Relaxed structures from a DFT study of interstitial H at the As core of the 30° Shockley partial in GaAs (F-43m)

They can include metastable forms and reference structures, such as a clean host or a free molecule. Learned potentials proposed many of the starting structures, and made any amorphous part.

The defect in the dipole's cell (As288Ga288H, charge +3), relaxed in r2SCAN:
577
Lattice="21.4436 -19.6645 0.9696 20.3312 19.6645 -0.8532 0 0 16.0337" pbc="T T T"
As 12.493 9.406 -0.364
Ga 28.725 10.223 -0.289
As 17.196 6.134 -0.19
As 24.153 6.121 -0.156
Ga 19.515 6.941 -0.157
Ga 26.458 6.935 -0.208
As 19.488 9.396 -0.17
As 26.429 9.387 -0.211
Ga 14.825 10.212 -0.239
Ga 21.804 10.207 -0.162
As 14.85 12.676 -0.213
Ga 24.117 13.479 -0.151
Ga 24.221 3.669 -0.102
As 21.806 12.663 -0.125
Ga 17.179 13.485 -0.14
As 17.24 15.943 -0.051
As 24.143 15.934 -0.069
Ga 15.22 0.412 0.042
Ga 19.566 16.776 -0.024
As 12.975 -0.462 0.123
Ga 26.858 -2.866 0.236
Ga 12.992 -2.924 0.276
As 29.293 -6.938 0.401
As 31.638 -3.586 0.392
Ga 10.736 -6.31 0.462
Ga 31.619 -6.072 0.495
As 10.761 -3.902 0.475
As 8.396 -7.007 0.599
Ga 6.109 -2.892 0.731
Ga 33.993 -2.812 0.852
As 6.155 -0.426 0.913
Ga 3.911 0.439 0.988
As 41.184 -0.425 1.106
Ga 38.906 0.417 1.166
As 4.223 2.883 1.215
As 34.164 -0.368 1.286
Ga 6.594 3.667 1.296
As 6.643 6.132 1.383
Ga 34.487 3.748 1.502
As 34.529 6.189 1.545
Ga 8.986 6.924 1.559
Ga 11.326 10.251 1.615
As 11.433 2.801 1.68
As 32.19 2.989 1.672
As 13.691 6.13 1.716
Ga 29.907 6.991 1.67
As 29.896 9.429 1.694
As 9.589 -0.634 1.807
Ga 13.747 3.67 1.794
Ga 27.677 3.674 1.847
As 27.622 6.13 1.789
Ga 16.016 6.945 1.8
Ga 22.994 6.937 1.848
As 15.999 9.404 1.777
As 22.963 9.39 1.838
Ga 18.323 10.212 1.831
Ga 25.272 10.204 1.8
As 25.269 12.655 1.835
As 18.442 2.861 1.901
As 25.381 2.851 1.908
Ga 20.751 3.674 1.914
As 20.683 6.126 1.855
As 18.335 12.67 1.867
Ga 20.654 13.486 1.886
As 23.217 -0.422 2.049
As 30.041 -0.413 1.951
Ga 18.608 0.411 2.05
Ga 25.516 0.397 2.009
As 20.699 15.942 1.973
Ga 23.011 16.777 1.952
As 16.327 -0.417 2.076
Ga 11.783 0.382 2.068
As 18.719 -16.785 2.208
Ga 21.032 -15.952 2.176
As 21.043 -3.684 2.19
Ga 16.424 -2.87 2.201
Ga 23.356 -2.875 2.192
As 21.104 -13.498 2.256
Ga 16.5 -12.664 2.311
Ga 23.426 -12.682 2.269
As 16.504 -10.216 2.338
As 23.45 -10.225 2.294
Ga 18.814 -9.402 2.292
Ga 25.777 -9.419 2.342
As 25.767 -6.959 2.309
As 18.791 -6.95 2.275
Ga 14.171 -6.165 2.337
Ga 21.104 -6.138 2.259
As 14.139 -3.714 2.284
As 28.05 -3.683 2.282
Ga 30.369 -2.829 2.323
Ga 11.888 -9.469 2.449
Ga 28.092 -6.142 2.38
Ga 9.582 -3.025 2.427
Ga 32.166 0.648 2.38
As 30.45 -10.261 2.483
As 11.888 -7.039 2.464
As 32.79 -6.934 2.532
Ga 7.24 -6.188 2.618
As 7.258 -3.746 2.686
Ga 35.129 -6.152 2.75
As 35.185 -3.69 2.838
Ga 37.538 -2.891 2.932
Ga 7.499 0.369 2.859
As 2.786 -0.423 2.968
Ga 0.514 0.425 3.033
As 37.78 -0.437 3.158
Ga 35.498 0.364 3.26
As 7.814 2.805 3.286
As 35.613 2.854 3.463
Ga 10.188 3.581 3.62
As 10.169 6.071 3.589
Ga 33.378 7 3.566
As 12.495 9.41 3.644
Ga 31.083 3.843 3.685
As 31.053 6.261 3.682
Ga 12.493 6.933 3.695
Ga 28.734 10.226 3.714
As 14.945 2.859 3.835
As 28.841 2.858 3.84
As 17.196 6.134 3.818
Ga 26.463 6.945 3.797
As 19.491 9.397 3.837
As 26.433 9.397 3.795
Ga 14.825 10.221 3.77
Ga 21.806 10.21 3.845
As 14.845 12.687 3.798
Ga 24.124 13.488 3.85
As 21.916 2.852 3.93
Ga 17.26 3.679 3.886
Ga 24.218 3.668 3.907
As 24.159 6.122 3.851
Ga 19.515 6.942 3.852
As 21.813 12.666 3.879
Ga 17.176 13.489 3.874
As 24.167 15.943 3.925
Ga 15.134 0.411 4.044
Ga 22.053 0.4 4.045
Ga 28.909 0.374 3.977
As 17.233 15.948 3.971
Ga 19.561 16.777 3.993
As 12.861 -0.431 4.122
As 19.756 -0.413 4.069
As 26.625 -0.427 4.053
As 22.177 -16.78 4.174
Ga 17.572 -15.959 4.228
Ga 24.512 -15.952 4.19
As 17.573 -3.682 4.218
As 24.53 -3.694 4.219
Ga 19.876 -2.866 4.185
As 17.64 -13.502 4.302
As 24.586 -13.497 4.274
Ga 19.951 -12.68 4.268
Ga 26.925 -12.699 4.346
As 19.967 -10.224 4.295
Ga 22.285 -9.411 4.295
As 15.325 -6.955 4.343
As 22.267 -6.956 4.272
Ga 17.63 -6.135 4.279
Ga 24.588 -6.149 4.298
Ga 12.956 -2.888 4.266
Ga 26.848 -2.873 4.254
As 26.953 -10.232 4.358
Ga 15.349 -9.403 4.352
As 29.297 -6.937 4.408
As 31.654 -3.586 4.398
As 13.046 -10.227 4.451
Ga 29.286 -9.414 4.462
Ga 10.713 -6.203 4.451
Ga 31.625 -6.073 4.501
As 10.694 -3.769 4.453
As 8.4 -6.996 4.599
Ga 6.14 -2.872 4.717
Ga 34.031 -2.85 4.848
As 6.269 -0.413 4.862
Ga 32.243 0.645 4.866
Ga 3.992 0.421 4.95
As 41.153 -0.422 5.145
Ga 38.864 0.416 5.214
As 4.24 2.873 5.21
As 34.368 -0.434 5.284
Ga 6.613 3.644 5.281
As 6.653 6.118 5.378
Ga 34.505 3.755 5.478
As 34.537 6.194 5.549
As 32.225 2.972 5.641
Ga 8.992 6.921 5.557
Ga 11.327 10.251 5.623
As 9.444 -0.57 5.726
As 11.425 2.802 5.694
As 13.689 6.131 5.724
Ga 29.903 7.011 5.709
As 29.891 9.45 5.715
Ga 13.735 3.669 5.803
Ga 27.67 3.682 5.827
As 27.619 6.14 5.798
Ga 16.015 6.945 5.807
As 16.001 9.405 5.783
As 22.963 9.39 5.846
Ga 18.326 10.212 5.838
Ga 25.271 10.205 5.808
As 25.267 12.657 5.841
As 30.235 -0.357 5.945
As 18.435 2.86 5.912
As 25.376 2.853 5.916
Ga 20.747 3.671 5.924
As 20.682 6.125 5.863
Ga 22.994 6.936 5.854
As 18.343 12.67 5.873
Ga 20.663 13.488 5.892
Ga 25.481 0.397 6.045
As 20.72 15.945 5.976
Ga 23.037 16.779 5.951
As 16.277 -0.409 6.077
As 23.193 -0.425 6.071
Ga 11.611 0.362 6.085
Ga 18.575 0.41 6.053
As 18.713 -16.785 6.222
Ga 21.031 -15.954 6.188
As 21.039 -3.686 6.202
Ga 16.398 -2.862 6.21
Ga 23.35 -2.876 6.204
As 21.104 -13.499 6.266
Ga 16.505 -12.66 6.318
Ga 23.427 -12.68 6.278
As 16.506 -10.212 6.348
As 23.454 -10.222 6.302
Ga 18.815 -9.4 6.302
Ga 25.781 -9.413 6.348
As 25.777 -6.951 6.315
As 18.789 -6.948 6.286
Ga 14.154 -6.14 6.345
Ga 21.101 -6.139 6.269
As 14.102 -3.688 6.286
As 28.074 -3.663 6.287
Ga 30.397 -2.793 6.322
Ga 28.105 -6.129 6.387
Ga 9.523 -2.865 6.444
As 30.452 -10.263 6.489
Ga 11.873 -9.417 6.459
As 11.855 -6.973 6.463
As 32.788 -6.933 6.543
Ga 7.236 -6.185 6.616
As 7.254 -3.746 6.686
Ga 35.126 -6.151 6.77
As 35.171 -3.687 6.874
Ga 7.565 0.386 6.899
Ga 37.52 -2.879 6.952
As 2.858 -0.42 6.952
Ga 0.574 0.422 7.025
As 37.699 -0.417 7.209
Ga 35.402 0.44 7.342
As 7.794 2.831 7.308
As 35.596 2.901 7.479
Ga 10.164 3.602 7.608
As 10.167 6.085 7.599
Ga 33.372 6.996 7.567
Ga 31.082 3.73 7.673
As 31.07 6.183 7.68
Ga 12.494 6.936 7.702
As 12.497 9.412 7.653
Ga 28.727 10.245 7.725
As 14.933 2.859 7.844
As 28.813 2.882 7.838
As 17.192 6.133 7.827
Ga 26.459 6.943 7.808
As 19.49 9.397 7.846
As 26.431 9.398 7.805
Ga 14.829 10.217 7.778
As 14.854 12.68 7.805
Ga 28.994 0.434 7.911
As 21.915 2.852 7.94
Ga 17.251 3.677 7.896
Ga 24.219 3.67 7.916
As 24.154 6.124 7.861
Ga 19.512 6.94 7.861
Ga 21.806 10.21 7.853
As 21.814 12.667 7.89
Ga 17.184 13.487 7.878
Ga 24.126 13.487 7.859
As 24.168 15.945 7.94
As 26.696 -0.415 8.029
As 17.25 15.946 7.967
Ga 19.58 16.776 7.995
As 12.802 -0.432 8.116
As 19.729 -0.415 8.075
Ga 15.093 0.411 8.063
Ga 22.029 0.399 8.058
As 22.193 -16.782 8.177
Ga 17.574 -15.955 8.242
Ga 24.526 -15.958 8.186
As 17.558 -3.681 8.22
As 24.541 -3.688 8.223
Ga 19.864 -2.867 8.191
As 17.641 -13.498 8.311
As 24.592 -13.501 8.278
Ga 19.953 -12.679 8.277
Ga 26.93 -12.7 8.338
As 19.972 -10.223 8.302
Ga 22.289 -9.41 8.302
As 15.312 -6.951 8.345
As 22.273 -6.954 8.278
Ga 17.62 -6.134 8.286
Ga 24.594 -6.145 8.304
Ga 12.937 -2.88 8.291
Ga 26.859 -2.865 8.254
As 13.033 -10.22 8.448
As 26.955 -10.233 8.36
Ga 15.34 -9.402 8.357
As 29.295 -6.94 8.417
As 31.639 -3.588 8.41
Ga 29.287 -9.418 8.468
Ga 10.686 -6.154 8.471
Ga 31.62 -6.074 8.512
As 10.648 -3.705 8.457
As 8.387 -6.98 8.609
Ga 6.147 -2.897 8.724
Ga 33.992 -2.813 8.87
As 6.311 -0.427 8.862
Ga 4.024 0.424 8.964
As 41.205 -0.425 9.13
Ga 38.922 0.416 9.187
As 4.241 2.879 9.22
As 34.161 -0.369 9.305
Ga 6.596 3.688 9.283
As 6.646 6.148 9.388
Ga 34.488 3.748 9.516
As 34.53 6.189 9.554
Ga 8.991 6.927 9.57
Ga 11.329 10.252 9.633
As 11.405 2.821 9.698
As 32.191 2.99 9.688
As 13.685 6.13 9.736
Ga 29.907 7.004 9.684
As 29.891 9.445 9.709
Ga 13.731 3.67 9.814
As 27.623 6.136 9.805
Ga 16.013 6.944 9.818
As 16 9.404 9.795
Ga 18.324 10.213 9.848
Ga 25.267 10.199 9.818
As 18.43 2.858 9.92
As 25.382 2.853 9.923
Ga 20.743 3.668 9.932
Ga 27.679 3.678 9.863
As 20.678 6.122 9.872
Ga 22.99 6.933 9.865
As 22.96 9.387 9.855
As 25.258 12.65 9.855
As 18.342 12.673 9.884
Ga 20.662 13.49 9.903
As 30.041 -0.413 9.965
Ga 25.518 0.398 10.023
As 20.719 15.948 9.99
Ga 23.039 16.781 9.968
As 16.253 -0.411 10.09
As 23.218 -0.423 10.059
Ga 11.699 0.412 10.118
Ga 18.557 0.407 10.063
As 18.727 -16.786 10.225
Ga 21.042 -15.955 10.192
As 21.043 -3.686 10.201
Ga 16.392 -2.862 10.217
Ga 23.356 -2.875 10.207
As 21.109 -13.501 10.271
Ga 16.501 -12.664 10.326
Ga 23.432 -12.685 10.283
As 16.505 -10.215 10.349
As 23.453 -10.228 10.309
Ga 18.815 -9.402 10.306
As 25.77 -6.961 10.323
As 18.791 -6.95 10.286
Ga 21.104 -6.139 10.273
As 14.095 -3.69 10.296
As 28.051 -3.684 10.298
Ga 30.369 -2.829 10.339
Ga 25.779 -9.421 10.354
Ga 14.148 -6.142 10.353
Ga 28.094 -6.143 10.396
Ga 32.164 0.649 10.397
As 30.453 -10.259 10.5
Ga 11.868 -9.407 10.458
As 11.843 -6.957 10.47
As 32.792 -6.933 10.55
Ga 9.532 -3.026 10.538
Ga 7.227 -6.206 10.638
As 7.23 -3.767 10.713
Ga 35.131 -6.152 10.767
As 9.555 -0.592 10.767
As 35.187 -3.689 10.855
Ga 37.541 -2.891 10.947
Ga 7.363 0.45 10.92
As 2.875 -0.417 10.971
Ga 0.578 0.419 11.039
As 37.782 -0.437 11.171
Ga 35.499 0.364 11.274
As 7.76 2.86 11.31
As 35.615 2.854 11.475
Ga 10.153 3.585 11.635
As 10.159 6.073 11.613
Ga 33.377 7.002 11.566
Ga 31.083 3.846 11.698
As 31.051 6.263 11.694
Ga 12.488 6.928 11.716
As 12.493 9.406 11.663
Ga 28.733 10.222 11.735
As 17.19 6.129 11.837
Ga 26.462 6.944 11.814
As 26.431 9.395 11.814
Ga 14.824 10.218 11.787
As 14.845 12.685 11.815
As 14.931 2.851 11.855
As 21.916 2.851 11.944
As 28.841 2.858 11.855
Ga 17.251 3.674 11.906
Ga 24.218 3.667 11.922
As 24.158 6.121 11.867
Ga 19.51 6.938 11.87
As 19.488 9.394 11.854
Ga 21.805 10.208 11.863
As 21.812 12.665 11.899
Ga 17.177 13.488 11.89
Ga 24.124 13.483 11.875
Ga 22.053 0.399 12.05
Ga 28.911 0.374 11.991
As 17.236 15.948 11.986
As 24.167 15.942 11.956
Ga 19.566 16.778 12.005
As 19.755 -0.416 12.062
As 26.627 -0.428 12.066
Ga 15.104 0.404 12.101
As 22.19 -16.783 12.189
Ga 17.576 -15.96 12.242
Ga 24.523 -15.959 12.2
As 17.57 -3.685 12.217
As 24.532 -3.696 12.232
Ga 19.873 -2.868 12.193
As 12.805 -0.426 12.199
As 17.642 -13.503 12.315
As 24.591 -13.502 12.288
Ga 19.954 -12.681 12.281
As 19.969 -10.226 12.308
Ga 22.287 -9.413 12.309
As 15.323 -6.957 12.342
As 22.269 -6.957 12.285
Ga 24.59 -6.152 12.313
Ga 17.629 -6.137 12.287
Ga 12.948 -2.883 12.31
Ga 26.849 -2.874 12.269
H 9.835 -0.556 12.257
Ga 26.924 -12.691 12.355
As 13.044 -10.224 12.436
As 26.954 -10.227 12.372
Ga 15.348 -9.405 12.359
As 29.298 -6.937 12.425
As 31.655 -3.585 12.414
Ga 29.287 -9.413 12.479
Ga 10.699 -6.191 12.517
Ga 31.626 -6.072 12.518
As 8.391 -6.998 12.626
As 10.674 -3.746 12.556
Ga 6.146 -2.9 12.758
Ga 34.032 -2.849 12.864
As 6.3 -0.433 12.933
Ga 32.242 0.647 12.88
Ga 4.016 0.421 13.007
As 41.169 -0.421 13.139
Ga 38.875 0.416 13.218
As 4.233 2.878 13.237
As 34.367 -0.433 13.298
Ga 6.583 3.69 13.311
As 6.642 6.148 13.402
Ga 34.506 3.754 13.488
As 34.536 6.193 13.553
Ga 8.987 6.927 13.582
Ga 11.326 10.252 13.642
As 11.383 2.777 13.725
As 32.224 2.973 13.654
As 13.676 6.11 13.746
Ga 29.902 7.001 13.724
As 29.893 9.437 13.731
Ga 13.721 3.643 13.825
Ga 27.67 3.678 13.842
As 27.617 6.134 13.814
Ga 16.005 6.933 13.826
As 15.995 9.395 13.801
Ga 25.269 10.197 13.828
As 18.442 2.859 13.925
As 25.376 2.85 13.931
Ga 20.751 3.671 13.939
As 20.682 6.124 13.879
Ga 22.993 6.934 13.871
As 22.96 9.386 13.863
Ga 18.32 10.206 13.855
As 25.26 12.647 13.867
As 18.338 12.664 13.89
Ga 20.657 13.484 13.91
As 30.235 -0.357 13.962
As 20.709 15.941 13.994
Ga 23.023 16.777 13.977
As 16.329 -0.421 14.077
As 23.194 -0.427 14.078
Ga 18.611 0.409 14.057
Ga 25.483 0.395 14.057
As 18.716 -16.785 14.236
Ga 21.035 -15.955 14.202
As 21.04 -3.687 14.21
Ga 16.42 -2.874 14.221
Ga 23.352 -2.878 14.216
As 21.105 -13.499 14.28
Ga 16.506 -12.662 14.329
Ga 23.428 -12.681 14.292
As 23.453 -10.224 14.317
Ga 18.816 -9.402 14.314
As 18.79 -6.951 14.294
As 25.777 -6.952 14.333
Ga 21.102 -6.141 14.282
As 14.13 -3.712 14.293
As 28.073 -3.663 14.303
Ga 30.397 -2.792 14.337
Ga 11.644 0.368 14.263
As 16.506 -10.215 14.356
Ga 25.781 -9.414 14.366
Ga 14.17 -6.164 14.356
Ga 28.104 -6.129 14.403
As 30.45 -10.259 14.509
Ga 11.886 -9.466 14.46
As 11.885 -7.035 14.466
As 32.787 -6.933 14.56
Ga 7.231 -6.211 14.65
Ga 9.535 -3.016 14.638
As 7.23 -3.771 14.741
Ga 35.126 -6.151 14.786
As 35.171 -3.687 14.889
Ga 37.519 -2.878 14.965
As 2.829 -0.421 14.975
Ga 0.553 0.424 15.033
Ga 7.353 0.423 15.009
As 37.701 -0.415 15.213
As 9.533 -0.624 15.279
As 7.759 2.848 15.324
Ga 35.403 0.443 15.353
As 35.593 2.905 15.494
As 10.157 6.077 15.621
Ga 33.378 6.975 15.58
Ga 10.154 3.592 15.652
Ga 31.082 3.724 15.689
As 31.071 6.176 15.695
Ga 12.488 6.929 15.723
Ga 28.992 0.431 15.929
As 14.951 2.852 15.86
As 28.811 2.878 15.855
Ga 17.263 3.681 15.91
As 26.693 -0.416 16.047
As 21.918 2.851 15.955
As 19.752 -0.417 16.085
Ga 22.044 0.398 16.072
As 22.184 -16.781 16.197
Ga 24.516 -15.953 16.213
As 17.576 -3.689 16.233
As 24.538 -3.688 16.24
Ga 19.877 -2.869 16.205
Ga 17.573 -15.953 16.256
As 17.638 -13.497 16.327
As 24.587 -13.498 16.297
Ga 19.951 -12.678 16.291
As 19.969 -10.222 16.318
Ga 22.287 -9.41 16.318
As 22.271 -6.953 16.294
Ga 17.631 -6.142 16.3
Ga 24.593 -6.145 16.321
Ga 26.923 -12.697 16.371
As 26.952 -10.231 16.384
Ga 15.346 -9.416 16.371
As 15.327 -6.966 16.358
As 13.045 -10.249 16.458
Ga 29.284 -9.415 16.488
